Relaxed structures: Ti2As

The outermost plane of Ti on both faces of a (001) film of Ti2As was replaced by V, Zr or Nb. The film has 12 atoms in its cell. They relaxed, at the in-plane lattice that an earlier step gave it.

A (001) film of Ti2As, about 14 Å thick, relaxed in PBEsol (Quantum ESPRESSO):
12
Lattice="3.6314 0 0 0 3.6314 0 0 0 25.0884" pbc="T T F"
Ti 1.816 1.816 6.796
As 0 0 7.02
Ti 1.816 0 9.013
Ti 0 1.816 9.013
As 0 0 10.957
Ti 1.816 1.816 11.531
Ti 0 0 13.557
As 1.816 1.816 14.131
Ti 1.816 0 16.076
Ti 0 1.816 16.076
As 1.816 1.816 18.068
Ti 0 0 18.293

A (001) film of Ti2As, about 14 Å thick, relaxed in r2SCAN (VASP):
12
Lattice="3.6314 0 0 0 3.6314 0 0 0 25.0884" pbc="T T F"
Ti 1.816 1.816 6.719
As 0 0 6.941
Ti 1.816 0 8.969
Ti 0 1.816 8.969
As 0 0 10.94
Ti 1.816 1.816 11.527
Ti 0 0 13.561
As 1.816 1.816 14.149
Ti 1.816 0 16.12
Ti 0 1.816 16.12
As 1.816 1.816 18.147
Ti 0 0 18.37

A (001) film of Ti2As, about 14 Å thick, with V for the outermost Ti, relaxed in PBEsol (Quantum ESPRESSO):
12
Lattice="3.6314 0 0 0 3.6314 0 0 0 24.491" pbc="T T F"
V 1.816 1.816 6.624
As 0 0 6.74
Ti 1.816 0 8.721
Ti 0 1.816 8.721
As 0 0 10.655
Ti 1.816 1.816 11.232
Ti 0 0 13.259
As 1.816 1.816 13.836
Ti 1.816 0 15.77
Ti 0 1.816 15.77
As 1.816 1.816 17.751
V 0 0 17.867

A (001) film of Ti2As, about 14 Å thick, with V for the outermost Ti, relaxed in r2SCAN (VASP):
12
Lattice="3.6314 0 0 0 3.6314 0 0 0 24.491" pbc="T T F"
V 1.816 1.816 6.544
As 0 0 6.656
Ti 1.816 0 8.673
Ti 0 1.816 8.673
As 0 0 10.635
Ti 1.816 1.816 11.231
Ti 0 0 13.26
As 1.816 1.816 13.856
Ti 1.816 0 15.818
Ti 0 1.816 15.818
As 1.816 1.816 17.835
V 0 0 17.947

A (001) film of Ti2As, about 14 Å thick, with V for the outermost Ti, relaxed in TM (VASP):
12
Lattice="3.6314 0 0 0 3.6314 0 0 0 24.491" pbc="T T F"
V 1.816 1.816 6.59
As 0 0 6.712
Ti 1.816 0 8.706
Ti 0 1.816 8.706
As 0 0 10.642
Ti 1.816 1.816 11.234
Ti 0 0 13.257
As 1.816 1.816 13.849
Ti 1.816 0 15.785
Ti 0 1.816 15.785
As 1.816 1.816 17.779
V 0 0 17.901

A (001) film of Ti2As, about 14 Å thick, with Zr for the outermost Ti, relaxed in PBEsol (Quantum ESPRESSO):
12
Lattice="3.6314 0 0 0 3.6314 0 0 0 24.491" pbc="T T F"
Zr 1.816 1.816 6.131
As 0 0 6.807
Ti 1.816 0 8.735
Ti 0 1.816 8.735
As 0 0 10.662
Ti 1.816 1.816 11.231
Ti 0 0 13.26
As 1.816 1.816 13.829
Ti 1.816 0 15.757
Ti 0 1.816 15.757
As 1.816 1.816 17.684
Zr 0 0 18.36

A (001) film of Ti2As, about 14 Å thick, with Zr for the outermost Ti, relaxed in r2SCAN (VASP):
12
Lattice="3.6314 0 0 0 3.6314 0 0 0 24.491" pbc="T T F"
Zr 1.816 1.816 6.023
As 0 0 6.731
Ti 1.816 0 8.687
Ti 0 1.816 8.687
As 0 0 10.64
Ti 1.816 1.816 11.234
Ti 0 0 13.257
As 1.816 1.816 13.852
Ti 1.816 0 15.804
Ti 0 1.816 15.804
As 1.816 1.816 17.76
Zr 0 0 18.468

A (001) film of Ti2As, about 14 Å thick, with Nb for the outermost Ti, relaxed in PBEsol (Quantum ESPRESSO):
12
Lattice="3.6314 0 0 0 3.6314 0 0 0 24.491" pbc="T T F"
Nb 1.816 1.816 6.45
As 0 0 6.739
Ti 1.816 0 8.73
Ti 0 1.816 8.73
As 0 0 10.66
Ti 1.816 1.816 11.226
Ti 0 0 13.265
As 1.816 1.816 13.831
Ti 1.816 0 15.761
Ti 0 1.816 15.761
As 1.816 1.816 17.752
Nb 0 0 18.041

A (001) film of Ti2As, about 14 Å thick, with Nb for the outermost Ti, relaxed in r2SCAN (VASP):
12
Lattice="3.6314 0 0 0 3.6314 0 0 0 24.491" pbc="T T F"
Nb 1.816 1.816 6.374
As 0 0 6.663
Ti 1.816 0 8.682
Ti 0 1.816 8.682
As 0 0 10.641
Ti 1.816 1.816 11.225
Ti 0 0 13.266
As 1.816 1.816 13.85
Ti 1.816 0 15.81
Ti 0 1.816 15.81
As 1.816 1.816 17.828
Nb 0 0 18.117
